Relaxed structures: Fm-3m Pt(100) on I4/mcm Mo2B(001)

4 cells of Pt(100) on 1 of Mo2B(001), with [01-1] along [010]; the film is strained by −0.6% and −0.6% in the plane and +1.0% along its normal. The learned potential PET-MAD placed the film on the substrate, for up to three pairs of terminations. DFT then relaxed up to 6 Å on each side of the interface, with the rest of the substrate held and the rest of the film rigid, and the same atoms of each slab alone.

The interface (10 B, 20 Mo and 24 Pt atoms), relaxed in r2SCAN+rVV10:
54
Lattice="5.5335 0 0 0 5.5335 0 0 0 35.84" pbc="T T F"
B 2.768 2.764 6.867
B 0 5.533 6.869
Mo 1.824 0.943 7.548
Mo 4.588 1.823 7.548
Mo 0.943 3.709 7.548
Mo 3.711 4.589 7.546
B 2.768 2.766 8.715
B 0 5.533 8.714
Mo 3.714 0.945 9.887
Mo 0.946 1.821 9.887
Mo 4.587 3.715 9.887
Mo 1.819 4.586 9.888
B 0.001 0 11.085
B 2.767 2.766 11.081
Mo 1.827 0.941 12.265
Mo 4.592 1.826 12.265
Mo 0.942 3.706 12.265
Mo 3.707 4.591 12.265
B 2.766 2.766 13.475
B 0 5.532 13.466
Mo 3.692 0.923 14.632
Mo 0.925 1.838 14.633
Mo 4.609 3.691 14.632
Mo 1.839 4.607 14.633
B 2.767 2.764 15.751
B 5.533 5.531 15.756
Mo 1.617 1.146 17.044
Mo 4.389 1.618 17.039
Mo 1.149 3.91 17.043
Mo 3.908 4.387 17.038
Pt 2.77 2.761 18.998
Pt 5.53 5.526 18.998
Pt 0.003 2.759 19.111
Pt 2.764 5.527 19.111
Pt 1.367 1.392 21.117
Pt 4.134 1.36 21.116
Pt 4.165 4.127 21.116
Pt 1.399 4.159 21.117
Pt 2.766 2.759 23.127
Pt 5.533 2.759 23.102
Pt 2.766 5.526 23.102
Pt 5.532 5.526 23.127
Pt 1.383 1.375 25.088
Pt 4.149 1.375 25.088
Pt 1.383 4.142 25.088
Pt 4.149 4.142 25.088
Pt 0 2.759 27.067
Pt 2.767 2.759 27.067
Pt 0 5.525 27.067
Pt 2.767 5.525 27.067
Pt 1.384 1.377 28.996
Pt 4.151 1.377 28.996
Pt 1.384 4.144 28.996
Pt 4.151 4.144 28.996

The slab of I4/mcm Mo2B(001) alone (10 B and 20 Mo atoms), relaxed in r2SCAN+rVV10:
30
Lattice="5.5335 0 0 0 5.5335 0 0 0 24" pbc="T T F"
B 2.768 2.764 6.973
B 0 5.533 6.974
Mo 1.824 0.943 7.653
Mo 4.588 1.823 7.653
Mo 0.943 3.709 7.653
Mo 3.711 4.589 7.651
B 2.768 2.766 8.82
B 0 5.533 8.819
Mo 3.714 0.945 9.992
Mo 0.946 1.821 9.993
Mo 4.587 3.715 9.992
Mo 1.819 4.586 9.993
B 0.001 0 11.19
B 2.767 2.766 11.186
Mo 1.816 0.922 12.365
Mo 4.611 1.816 12.364
Mo 0.923 3.718 12.365
Mo 3.718 4.61 12.365
B 2.767 2.766 13.443
B 0.001 0 13.654
Mo 3.682 0.99 14.751
Mo 0.991 1.851 14.752
Mo 4.543 3.681 14.752
Mo 1.851 4.542 14.752
B 0 0 15.74
B 2.765 2.765 16.194
Mo 1.731 0.857 17.025
Mo 4.672 1.73 17.022
Mo 0.858 3.806 17.026
Mo 3.801 4.671 17.023

The strained slab of Fm-3m Pt(100) alone (24 Pt atoms), relaxed in r2SCAN+rVV10:
24
Lattice="5.5335 0 0 0 5.5335 0 0 0 23.04" pbc="T T F"
Pt 0 2.757 6.628
Pt 2.767 2.757 6.628
Pt 0 5.524 6.628
Pt 2.767 5.524 6.628
Pt 1.384 1.373 8.56
Pt 4.15 1.373 8.56
Pt 1.384 4.14 8.56
Pt 4.15 4.14 8.56
Pt 0 2.755 10.526
Pt 2.767 2.755 10.526
Pt 0 5.522 10.526
Pt 2.767 5.522 10.526
Pt 1.384 1.37 12.506
Pt 4.15 1.37 12.506
Pt 1.384 4.137 12.506
Pt 4.15 4.137 12.506
Pt 0 2.753 14.485
Pt 2.767 2.753 14.485
Pt 0 5.52 14.485
Pt 2.767 5.52 14.485
Pt 1.385 1.372 16.415
Pt 4.151 1.372 16.415
Pt 1.385 4.139 16.415
Pt 4.151 4.139 16.415

The interface (10 B, 20 Mo and 24 Pt atoms), relaxed in r2SCAN+rVV10:
54
Lattice="5.5335 0 0 0 5.5335 0 0 0 35.84" pbc="T T F"
B 2.766 2.764 6.734
Mo 1.793 0.944 7.447
Mo 4.587 1.792 7.449
Mo 0.943 3.737 7.446
Mo 3.739 4.586 7.446
B 2.767 2.766 8.517
B 5.533 0 8.637
Mo 3.699 0.959 9.76
Mo 0.96 1.835 9.76
Mo 4.573 3.7 9.759
Mo 1.832 4.572 9.759
B 0.001 0 10.906
B 2.767 2.766 11.021
Mo 1.827 0.94 12.149
Mo 4.594 1.827 12.149
Mo 0.94 3.706 12.149
Mo 3.706 4.594 12.149
B 2.764 2.758 13.229
B 0.004 0.004 13.444
Mo 3.677 0.96 14.525
Mo 1 1.842 14.534
Mo 4.582 3.655 14.496
Mo 1.865 4.56 14.508
B 0.035 0.022 15.525
B 2.761 2.737 15.864
Mo 3.774 4.646 16.733
Mo 4.649 1.756 16.917
Mo 0.853 3.771 16.879
Mo 1.718 0.912 17.036
B 2.787 2.869 17.695
Pt 5.32 5.296 18.827
Pt 2.425 4.532 19.027
Pt 0.555 2.377 19.137
Pt 3.273 1.622 19.253
Pt 4.477 3.368 21.117
Pt 1.695 0.521 21.215
Pt 4.509 0.555 21.328
Pt 1.737 3.303 21.354
Pt 0.337 4.685 23.241
Pt 3.118 4.685 23.249
Pt 0.347 1.927 23.254
Pt 3.127 1.922 23.26
Pt 1.731 0.536 25.229
Pt 4.498 0.536 25.229
Pt 1.731 3.303 25.229
Pt 4.498 3.303 25.229
Pt 0.348 1.919 27.207
Pt 3.115 1.919 27.207
Pt 0.348 4.686 27.207
Pt 3.115 4.686 27.207
Pt 1.732 0.538 29.137
Pt 4.499 0.538 29.137
Pt 1.732 3.305 29.137
Pt 4.499 3.305 29.137

The slab of I4/mcm Mo2B(001) alone (10 B and 20 Mo atoms), relaxed in r2SCAN+rVV10:
30
Lattice="5.5335 0 0 0 5.5335 0 0 0 24" pbc="T T F"
B 2.766 2.764 6.585
Mo 1.793 0.944 7.297
Mo 4.587 1.792 7.299
Mo 0.943 3.737 7.296
Mo 3.739 4.586 7.296
B 2.767 2.766 8.367
B 5.533 0 8.487
Mo 3.699 0.959 9.61
Mo 0.96 1.835 9.61
Mo 4.573 3.7 9.61
Mo 1.832 4.572 9.609
B 0.001 0 10.757
B 2.767 2.766 10.871
Mo 1.827 0.94 11.999
Mo 4.594 1.827 11.999
Mo 0.94 3.706 11.999
Mo 3.706 4.594 11.999
B 2.767 2.767 13.108
B 0 0 13.242
Mo 3.701 0.966 14.379
Mo 0.966 1.832 14.379
Mo 4.567 3.701 14.379
Mo 1.832 4.567 14.379
B 0 0 15.448
B 2.767 2.767 15.605
Mo 1.794 0.924 16.701
Mo 4.609 1.794 16.701
Mo 0.924 3.739 16.701
Mo 3.739 4.609 16.701
B 2.767 2.767 17.434

The interface (10 B, 20 Mo and 24 Pt atoms), relaxed in r2SCAN+rVV10:
54
Lattice="5.5335 0 0 0 5.5335 0 0 0 35.84" pbc="T T F"
Mo 3.805 0.825 7.093
Mo 0.818 1.728 7.09
Mo 4.71 3.8 7.095
Mo 1.728 4.716 7.092
B 2.761 2.766 7.774
B 5.532 5.533 8.405
Mo 1.859 0.998 9.366
Mo 4.535 1.86 9.367
Mo 0.994 3.673 9.367
Mo 3.671 4.54 9.368
B 5.533 5.533 10.429
B 2.768 2.767 10.653
Mo 3.706 0.94 11.747
Mo 0.94 1.827 11.747
Mo 4.594 3.706 11.747
Mo 1.827 4.594 11.747
B 2.767 2.767 12.881
B 5.532 0 12.976
Mo 1.837 0.948 14.117
Mo 4.59 1.828 14.12
Mo 0.942 3.702 14.116
Mo 3.697 4.582 14.12
B 2.771 2.764 15.341
B 5.529 5.531 15.291
Mo 0.923 1.813 16.447
Mo 1.837 4.587 16.446
Mo 3.695 0.943 16.464
Mo 4.611 3.716 16.464
B 0.003 0.001 17.315
B 2.763 2.768 17.306
Pt 1.441 0.265 18.837
Pt 1.327 3.031 18.832
Pt 4.172 2.537 18.861
Pt 4.125 5.302 18.865
Pt 0.003 1.372 20.93
Pt 2.768 1.364 20.938
Pt 2.762 4.139 20.933
Pt 5.532 4.13 20.935
Pt 4.147 2.745 22.922
Pt 1.384 2.751 22.921
Pt 1.381 5.517 22.921
Pt 4.153 5.511 22.923
Pt 0 1.364 24.896
Pt 2.767 1.364 24.896
Pt 0 4.13 24.896
Pt 2.767 4.13 24.896
Pt 1.384 2.747 26.875
Pt 4.151 2.747 26.875
Pt 1.384 5.513 26.875
Pt 4.151 5.513 26.875
Pt 0.001 1.366 28.805
Pt 2.768 1.366 28.805
Pt 0.001 4.132 28.805
Pt 2.768 4.132 28.805

The slab of I4/mcm Mo2B(001) alone (10 B and 20 Mo atoms), relaxed in r2SCAN+rVV10:
30
Lattice="5.5335 0 0 0 5.5335 0 0 0 24" pbc="T T F"
Mo 3.805 0.825 6.966
Mo 0.818 1.728 6.963
Mo 4.71 3.8 6.969
Mo 1.728 4.716 6.966
B 2.761 2.766 7.647
B 5.532 5.533 8.278
Mo 1.859 0.998 9.24
Mo 4.535 1.86 9.241
Mo 0.994 3.673 9.24
Mo 3.671 4.54 9.241
B 5.533 5.533 10.302
B 2.768 2.767 10.527
Mo 3.706 0.94 11.621
Mo 0.94 1.827 11.621
Mo 4.594 3.706 11.621
Mo 1.827 4.594 11.621
B 2.767 2.767 12.733
B 0 0 12.831
Mo 1.819 0.959 13.993
Mo 4.574 1.82 13.993
Mo 0.959 3.714 13.993
Mo 3.714 4.574 13.993
B 0 0 15.134
B 2.766 2.767 15.176
Mo 3.71 0.942 16.344
Mo 0.942 1.823 16.344
Mo 4.591 3.71 16.343
Mo 1.823 4.591 16.344
B 0 0 17.057
B 2.767 2.767 17.065
